Tetragonal Ag2MnSnS4 from first principles

The starting structure is a guess, made by putting other elements into another crystal's structure, and relaxing or resizing it with learned potentials.

We optimised the atoms and lattice with plane-wave PBEsol in our DFT code, keeping the symmetry. For comparison we relaxed it with the hybrid HSE06 (our DFT code) and the machine-learned potential PET-OMat-S.

Computing times, on virtual CPUs of a shared AMD EPYC server
Method | k-points | One run
PBEsol (our DFT code) | 6×6×3 | 3 min on 2 CPUs
mBEEF (VASP) | 6×6×3 | not given
r2SCAN (our DFT code) | 6×6×3 | 1.7 min on 2 CPUs
r2SCANh (VASP) | 3×3×2 | not given
HSE06 (our DFT code) | 6×6×3 | 1.9 min on 16 CPUs
HSE06 (VASP) | 3×3×2 | not given
PET-OMat-S | n/a | under 1 s on 1 CPU
PBEsol+DMFT (w2dynamics) | 6×6×6 | not given
One run is the wall time to compute the 16-atom cell from scratch, at fixed geometry with those k-points, plus any analysis of its bands, orbitals and charges, which differs between methods. DMFT's k-points and times are for primitive cells, which can have fewer atoms, and one run covers its bands and all the iterations of its loop.

The formation energy's elemental references include antiferromagnetic fcc Mn and the S8 molecule. Bulk Ag2MnSnS4 was computed with one antiparallel order, which can lower its symmetry. At its relaxed geometry under PBEsol, the parallel order ends about 35 meV per magnetic atom higher, and no other order was tried.

Band gap (eV): PBEsol gives 0.38, HSE06 gives 1.87
Formation energy (eV/atom): PBEsol gives −0.330, HSE06 gives −0.569, PET-OMat-S gives −0.365
Volume per atom (Å³): PBEsol gives 22.52, HSE06 gives 24.01, PET-OMat-S gives 23.90
Bulk modulus (GPa): PBEsol gives 63, PET-OMat-S gives 53

In PBEsol the gap is direct; the valence edge is mainly S p and Mn d. Dynamical mean-field theory (PBEsol+DMFT in w2dynamics; U = 6 eV and J = 0.76 eV on Mn d; a static U of 3 eV on S p) describes the paramagnet at 600 K. Such results depend on U and J, and a gap is typically 0.6 eV off. The paramagnet is an insulator, whose states are 17% Mn d just below the gap and 5% just above. It has a gap of about 0.9 eV and unscreened d moments of up to 4.7 μB.

At 0 K, PBEsol finds no imaginary vibration at the zone centre.

The crystal is tetragonal (I-4). Its 16-atom cell in extended XYZ format, in Å:
16
Lattice="0 5.6993 0 -5.6993 0 0 0 0 11.0908" pbc="T T T"
S -4.309 4.372 6.89
S -4.177 1.46 9.746
S -4.24 4.177 1.345
S -4.372 1.39 4.201
S -1.46 1.523 1.345
S -1.327 4.309 4.201
S -1.39 1.327 6.89
S -1.523 4.24 9.746
Mn 0 0 5.545
Mn -2.85 2.85 0
Ag 0 0 0
Ag -2.85 0 2.773
Ag -2.85 2.85 5.545
Ag 0 2.85 8.318
Sn 0 2.85 2.773
Sn -2.85 0 8.318